Relaxed surfaces of LaBa3O4 (R-3m)

Miller indices refer to the conventional cell with roughly a = 3.8 Å, c = 37.1 Å. A slab's termination, or an adsorbate's site, needn't be the most stable one. Unless it was free, the lattice is the bulk crystal's, which may come from another functional.

A (01-15) slab (24 Ba, 8 La and 32 O atoms), relaxed in r2SCAN+rVV10:
64
Lattice="7.5939 0 0 1.8985 13.7675 0 0 0 27.866" pbc="T T F"
Ba 5.696 2.939 6.928
Ba 1.898 1.22 6.998
O 4.056 1.52 8.12
O 7.33 1.511 8.118
Ba 7.588 13.298 8.432
O 1.784 11.063 9.345
O 5.804 11.065 9.352
La 7.589 9.617 9.511
La 3.794 9.845 9.467
Ba 7.612 5.908 9.792
Ba 3.798 6.01 9.786
O 1.946 8.075 10.107
O 5.651 8.073 10.137
Ba 3.768 2.31 10.59
Ba 7.62 2.269 10.601
O 5.71 4.364 10.605
O 1.898 4.423 10.666
O 5.697 0.308 11.001
O 1.899 0.534 11.471
Ba 1.948 12.384 11.599
Ba 5.639 12.402 11.595
O 3.791 10.072 11.829
O 7.6 9.993 11.889
La 1.907 8.456 12.425
La 5.686 8.473 12.431
O 3.801 6.925 12.964
O 7.591 6.939 12.974
Ba 5.697 4.734 13.108
Ba 1.9 4.727 13.161
O 3.82 2.969 13.615
O 7.573 2.963 13.615
Ba 5.695 0.973 13.861
Ba 1.899 1.014 14.005
O 1.92 12.791 14.251
O 5.672 12.785 14.251
Ba 7.592 11.027 14.705
Ba 3.795 11.02 14.759
O 1.902 8.815 14.892
O 5.692 8.829 14.902
La 3.806 7.281 15.436
La 7.585 7.298 15.441
O 5.702 5.682 16.037
O 1.893 5.761 15.977
Ba 3.853 3.352 16.271
Ba 7.545 3.37 16.267
O 5.695 1.453 16.395
O 1.897 1.679 16.865
O 7.594 11.332 17.2
O 3.783 11.39 17.261
Ba 5.724 13.444 17.276
Ba 1.872 13.485 17.266
O 3.841 7.681 17.729
O 7.547 7.679 17.759
Ba 5.694 9.744 18.08
Ba 1.881 9.846 18.074
La 5.698 5.91 18.399
La 1.904 6.137 18.355
O 3.688 4.689 18.514
O 7.708 4.692 18.521
Ba 1.905 2.456 19.434
O 0.264 0.475 19.748
O 3.538 0.467 19.746
Ba 5.696 0.767 20.868
Ba 3.796 12.815 20.939

A (01-15) slab (12 Ba, 4 La and 16 O atoms), relaxed in r2SCAN+rVV10 with the first 12 atoms held:
32
Lattice="3.797 0 0 1.8985 13.7675 0 0 0 27.6078" pbc="T T F"
Ba 1.898 3.611 11.657
O 3.797 1.656 12.004
Ba 3.797 13.578 12.397
O 1.898 11.42 12.656
La 3.797 9.841 13.165
O 1.898 8.261 13.675
Ba 3.797 6.103 13.933
O 1.898 4.257 14.327
Ba 3.797 2.302 14.674
O 1.898 0.347 15.02
Ba 1.898 12.269 15.414
O 3.797 10.111 15.672
Ba 3.797 8.132 7.232
O 1.898 6.785 8.193
Ba 3.797 4.747 8.553
O 1.899 2.878 9.117
Ba 3.797 1.084 9.307
O 3.797 12.662 9.947
La 1.899 11.144 10.171
Ba 1.899 7.436 10.783
O 3.797 9.606 10.803
O 3.797 5.542 11.084
La 1.898 8.56 16.149
O 3.797 6.985 16.693
Ba 1.899 4.597 17.133
O 3.797 2.721 17.251
Ba 1.899 0.933 17.807
O 1.898 12.696 17.924
O 1.898 9.07 18.436
Ba 3.797 11.062 18.696
La 3.797 7.348 19.096
O 1.899 6.126 19.169

A (0 1 -1 11) slab (30 Ba, 10 La and 40 O atoms), relaxed in r2SCAN+rVV10:
80
Lattice="7.5939 0 0 1.8985 17.4608 0 0 0 27.6923" pbc="T T F"
Ba 3.8 15.989 7.056
Ba 7.598 14.117 7.632
Ba 5.697 0.407 8.236
O 5.955 15.886 8.24
O 9.238 15.888 8.238
La 1.898 3.722 9.211
O 3.952 2.34 9.32
O 7.438 2.34 9.319
La 5.694 3.963 9.356
O 3.666 5.358 9.571
O 7.724 5.362 9.575
Ba 1.9 7.599 9.553
Ba 5.702 7.736 9.574
O 7.576 9.415 10.044
O 3.814 9.397 10.065
Ba 1.947 11.414 10.067
Ba 5.632 11.467 10.076
O 7.596 13.403 10.221
O 3.795 13.373 10.71
Ba 1.951 15.275 10.699
Ba 5.645 15.288 10.703
O 7.593 17.42 11.307
La 3.79 1.533 11.509
La 7.601 1.53 11.507
O 1.898 3.207 11.574
O 5.697 3.287 11.64
O 3.798 17.371 11.564
Ba 3.763 5.373 12.197
Ba 7.629 5.374 12.198
O 1.903 7.241 12.172
O 5.692 7.21 12.161
Ba 3.792 9.161 12.607
Ba 7.598 9.178 12.581
O 1.873 11.158 12.732
O 5.719 11.169 12.739
Ba 7.595 13.019 13.057
Ba 3.794 12.984 13.188
O 1.912 15.111 13.722
O 5.681 15.109 13.719
La 7.594 16.733 13.797
La 3.797 16.78 13.895
O 3.811 0.943 13.973
O 7.58 0.942 13.97
Ba 5.698 3.068 14.504
Ba 1.898 3.033 14.636
O 3.773 4.884 14.953
O 7.619 4.894 14.96
Ba 1.895 6.875 15.112
Ba 5.701 6.891 15.085
O 3.8 8.842 15.532
O 7.59 8.811 15.52
Ba 1.863 10.679 15.494
Ba 5.729 10.68 15.495
O 3.796 12.766 16.052
O 7.595 12.846 16.118
O 7.593 16.142 16.128
La 1.891 14.523 16.186
La 5.702 14.519 16.183
O 3.798 16.094 16.385
Ba 3.848 0.764 16.989
Ba 7.541 0.777 16.994
O 5.697 2.679 16.983
O 1.896 2.65 17.471
Ba 3.86 4.586 17.616
Ba 7.546 4.639 17.626
O 1.916 6.638 17.649
O 5.679 6.656 17.627
Ba 3.79 8.316 18.118
Ba 7.592 8.454 18.139
O 1.769 10.69 18.117
O 5.826 10.695 18.121
La 3.798 12.09 18.336
O 2.054 13.712 18.373
O 5.54 13.713 18.372
La 7.594 12.331 18.481
O 0.255 0.164 19.455
O 3.537 0.167 19.452
Ba 3.795 15.646 19.456
Ba 1.895 1.936 20.06
Ba 5.692 0.064 20.636

A (01-18) slab (12 Ba, 4 La and 16 O atoms), relaxed in r2SCAN+rVV10:
32
Lattice="3.797 0 0 0 15.3753 0 0 0 24.2827" pbc="T T F"
Ba 1.898 2.126 7.977
Ba 1.898 5.94 7.979
Ba 1.898 13.643 7.978
O 0 0.073 8.184
O 0 4.13 8.193
La 1.898 9.747 8.217
O 0 11.259 8.286
O 0 8.1 8.459
O 1.898 2.142 10.596
O 1.898 9.564 10.568
O 1.898 13.569 10.578
Ba 0 0.189 10.749
Ba 0 4.081 10.769
O 1.898 6.225 10.837
La 0 7.853 10.823
Ba 0 11.717 10.871
Ba 1.898 2.155 13.411
O 0 7.648 13.445
La 1.898 6.02 13.46
Ba 1.898 9.791 13.514
Ba 1.898 13.683 13.534
O 0 0.304 13.704
O 0 4.308 13.715
O 0 11.73 13.687
O 1.898 5.772 15.824
O 1.898 2.614 15.997
La 0 4.125 16.066
O 1.898 9.742 16.089
O 1.898 13.8 16.099
Ba 0 0.23 16.305
Ba 0 7.932 16.304
Ba 0 11.746 16.306

A (01-12) slab (12 Ba, 4 La and 16 O atoms), relaxed in r2SCAN+rVV10:
32
Lattice="3.797 0 0 0 12.8185 0 0 0 28.7476" pbc="T T F"
Ba 0 8.571 7.215
O 1.898 7.629 8.526
O 0 0.537 9.276
Ba 0 5.675 9.402
La 1.898 12.173 9.555
O 1.898 4.2 10.398
O 0 10.697 10.689
Ba 1.898 8.749 10.94
Ba 0 2.394 10.979
O 0 7.01 11.755
O 1.898 0.288 11.958
Ba 1.898 5.277 12.757
La 0 11.708 12.77
O 0 3.389 13.548
O 1.898 10.249 13.596
Ba 0 8.211 14.317
Ba 1.898 1.796 14.431
O 1.898 6.618 15.2
O 0 12.576 15.152
Ba 0 4.73 15.991
La 1.898 11.117 15.978
O 0 9.719 16.789
O 1.898 2.997 16.992
Ba 0 1.257 17.808
Ba 1.898 7.613 17.768
O 1.898 12.128 18.058
O 0 5.807 18.35
La 0 10.653 19.193
Ba 1.898 4.332 19.346
O 1.898 9.47 19.472
O 0 2.378 20.222
Ba 1.898 1.436 21.533
